Relaxed structures: Fm-3m Al(100) on Pmc21 InGaN2(100) [wurtzite (11-20)]

4 cells of Al(100) on 1 of InGaN2(100), with [01-1] along [001]; the film is strained by +4.0% and −3.1% in the plane and −0.2% along its normal. The learned potential PET-MAD placed the film on the substrate, for up to three pairs of terminations. DFT then relaxed up to 6 Å on each side of the interface, with the rest of the substrate held and the rest of the film rigid, and the same atoms of each slab alone.

The slab of Pmc21 InGaN2(100) [wurtzite (11-20)] alone (14 Ga, 14 In and 28 N atoms), relaxed in r2SCAN+rVV10:
56
Lattice="5.4497 0 0 0 5.8485 0 0 0 35.84" pbc="T T F"
N 1.891 2.066 7.06
N 4.616 3.784 7.056
Ga 0.09 2.215 7.383
Ga 2.816 3.635 7.383
In 2.705 0.974 8.695
In 5.43 4.876 8.694
N 4.872 1.088 8.8
N 2.149 4.763 8.8
N 1.956 2.067 10.423
N 4.682 3.783 10.42
Ga 0.01 2.002 10.473
Ga 2.736 3.847 10.473
In 2.726 1.012 12.108
N 4.896 1.078 12.108
In 0.001 4.837 12.108
N 2.172 4.771 12.108
Ga 0.007 1.987 13.778
N 1.951 2.085 13.778
N 4.676 3.763 13.778
Ga 2.732 3.862 13.778
In 2.726 1.012 15.449
N 4.896 1.078 15.449
In 0.001 4.837 15.449
N 2.172 4.771 15.449
Ga 0.007 1.987 17.12
N 1.951 2.085 17.12
N 4.676 3.763 17.12
Ga 2.732 3.862 17.12
In 2.726 1.012 18.79
N 4.896 1.078 18.79
In 0.001 4.837 18.79
N 2.172 4.771 18.79
Ga 0.007 1.987 20.461
N 1.951 2.085 20.461
N 4.676 3.763 20.461
Ga 2.732 3.862 20.461
In 2.726 1.012 22.131
N 4.896 1.078 22.131
In 0.001 4.837 22.131
N 2.172 4.771 22.131
Ga 0.007 1.987 23.802
N 1.951 2.085 23.802
N 4.676 3.763 23.802
Ga 2.732 3.862 23.802
In 2.724 1.015 25.471
N 4.898 1.078 25.453
N 2.173 4.769 25.453
In 5.449 4.833 25.471
Ga 5.447 1.973 27.156
N 1.942 2.099 27.172
N 4.666 3.748 27.173
Ga 2.722 3.875 27.157
In 2.826 0.909 28.695
In 0.101 4.938 28.695
N 4.889 1.071 28.768
N 2.164 4.776 28.769

The strained slab of Fm-3m Al(100) alone (24 Al atoms), relaxed in r2SCAN+rVV10:
24
Lattice="5.4497 0 0 0 5.8485 0 0 0 24" pbc="T T F"
Al 2.342 1.459 6.936
Al 5.067 1.459 6.936
Al 2.342 4.384 6.936
Al 5.067 4.384 6.936
Al 0.98 2.921 8.947
Al 3.705 2.921 8.947
Al 0.98 5.845 8.947
Al 3.705 5.845 8.947
Al 2.343 1.459 10.988
Al 5.068 1.459 10.988
Al 2.343 4.384 10.988
Al 5.068 4.384 10.988
Al 0.982 2.922 13.006
Al 3.707 2.922 13.006
Al 0.982 5.846 13.006
Al 3.707 5.846 13.006
Al 2.341 1.459 15.012
Al 5.066 1.459 15.012
Al 2.341 4.383 15.012
Al 5.066 4.383 15.012
Al 0.978 2.917 17.035
Al 3.703 2.917 17.035
Al 0.978 5.842 17.035
Al 3.703 5.842 17.035

The interface (24 Al, 14 Ga, 14 In and 28 N atoms), relaxed in r2SCAN+rVV10:
80
Lattice="5.4497 0 0 0 5.8485 0 0 0 48" pbc="T T F"
N 4.89 1.085 7.133
N 2.165 4.765 7.134
In 2.839 0.889 7.242
In 0.112 4.96 7.239
N 1.946 2.096 8.743
N 4.671 3.754 8.742
Ga 0.002 1.978 8.751
Ga 2.727 3.872 8.751
N 4.904 1.08 10.45
In 0.004 4.834 10.45
In 2.729 1.014 10.45
N 2.178 4.769 10.451
Ga 0.007 1.987 12.11
N 1.951 2.085 12.11
N 4.676 3.763 12.11
Ga 2.732 3.862 12.11
In 2.726 1.012 13.781
N 4.896 1.078 13.781
In 0.001 4.837 13.781
N 2.172 4.771 13.781
Ga 0.007 1.987 15.452
N 1.951 2.085 15.452
N 4.676 3.763 15.452
Ga 2.732 3.862 15.452
In 2.726 1.012 17.122
N 4.896 1.078 17.122
In 0.001 4.837 17.122
N 2.172 4.771 17.122
Ga 0.007 1.987 18.793
N 1.951 2.085 18.793
N 4.676 3.763 18.793
Ga 2.732 3.862 18.793
In 2.726 1.012 20.463
N 4.896 1.078 20.463
In 0.001 4.837 20.463
N 2.172 4.771 20.463
Ga 0.007 1.987 22.134
N 1.951 2.085 22.134
N 4.676 3.763 22.134
Ga 2.732 3.862 22.134
In 2.726 1.012 23.805
N 4.896 1.078 23.805
In 0.001 4.837 23.805
N 2.172 4.771 23.805
Ga 0.013 2.001 25.445
Ga 2.738 3.849 25.445
N 1.958 2.074 25.496
N 4.683 3.775 25.497
N 4.877 1.079 27.08
N 2.152 4.771 27.08
In 2.717 0.996 27.187
In 5.442 4.854 27.187
Ga 5.401 1.975 28.713
Ga 2.676 3.876 28.714
N 1.918 2.074 28.849
N 4.643 3.776 28.848
Al 2.071 1.572 30.653
Al 4.796 4.28 30.652
Al 4.763 1.17 31.037
Al 2.038 4.682 31.036
Al 0.7 2.927 32.725
Al 3.425 2.926 32.725
Al 0.712 0.031 32.967
Al 3.437 5.821 32.967
Al 2.071 1.491 34.854
Al 4.796 1.519 34.895
Al 2.071 4.334 34.895
Al 4.796 4.362 34.854
Al 0.713 0.002 36.886
Al 3.438 0.002 36.886
Al 0.713 2.927 36.886
Al 3.438 2.927 36.886
Al 2.072 1.464 38.892
Al 4.797 1.464 38.892
Al 2.072 4.388 38.892
Al 4.797 4.388 38.892
Al 0.709 2.922 40.915
Al 3.434 2.922 40.915
Al 0.709 5.847 40.915
Al 3.434 5.847 40.915

The slab of Pmc21 InGaN2(100) [wurtzite (11-20)] alone (14 Ga, 14 In and 28 N atoms), relaxed in r2SCAN+rVV10:
56
Lattice="5.4497 0 0 0 5.8485 0 0 0 35.84" pbc="T T F"
N 4.89 1.085 7.059
N 2.165 4.765 7.059
In 2.839 0.889 7.167
In 0.112 4.96 7.164
Ga 0.002 1.978 8.676
N 1.946 2.096 8.669
N 4.671 3.754 8.667
Ga 2.727 3.872 8.676
In 2.729 1.014 10.376
N 4.904 1.08 10.375
In 0.004 4.834 10.375
N 2.178 4.769 10.376
Ga 0.007 1.987 12.036
N 1.951 2.085 12.036
N 4.676 3.763 12.036
Ga 2.732 3.862 12.036
In 2.726 1.012 13.706
N 4.896 1.078 13.706
In 0.001 4.837 13.706
N 2.172 4.771 13.706
Ga 0.007 1.987 15.377
N 1.951 2.085 15.377
N 4.676 3.763 15.377
Ga 2.732 3.862 15.377
In 2.726 1.012 17.048
N 4.896 1.078 17.048
In 0.001 4.837 17.048
N 2.172 4.771 17.048
Ga 0.007 1.987 18.718
N 1.951 2.085 18.718
N 4.676 3.763 18.718
Ga 2.732 3.862 18.718
In 2.726 1.012 20.389
N 4.896 1.078 20.389
In 0.001 4.837 20.389
N 2.172 4.771 20.389
Ga 0.007 1.987 22.059
N 1.951 2.085 22.059
N 4.676 3.763 22.059
Ga 2.732 3.862 22.059
In 2.726 1.012 23.73
N 4.896 1.078 23.73
In 0.001 4.837 23.73
N 2.172 4.771 23.73
Ga 0.012 2.004 25.366
N 1.958 2.066 25.415
Ga 2.736 3.845 25.366
N 4.683 3.782 25.415
N 4.872 1.085 27.031
N 2.147 4.763 27.032
In 2.71 0.974 27.142
In 5.434 4.874 27.143
Ga 0.102 2.214 28.45
Ga 2.826 3.633 28.451
N 1.902 2.066 28.776
N 4.627 3.781 28.776
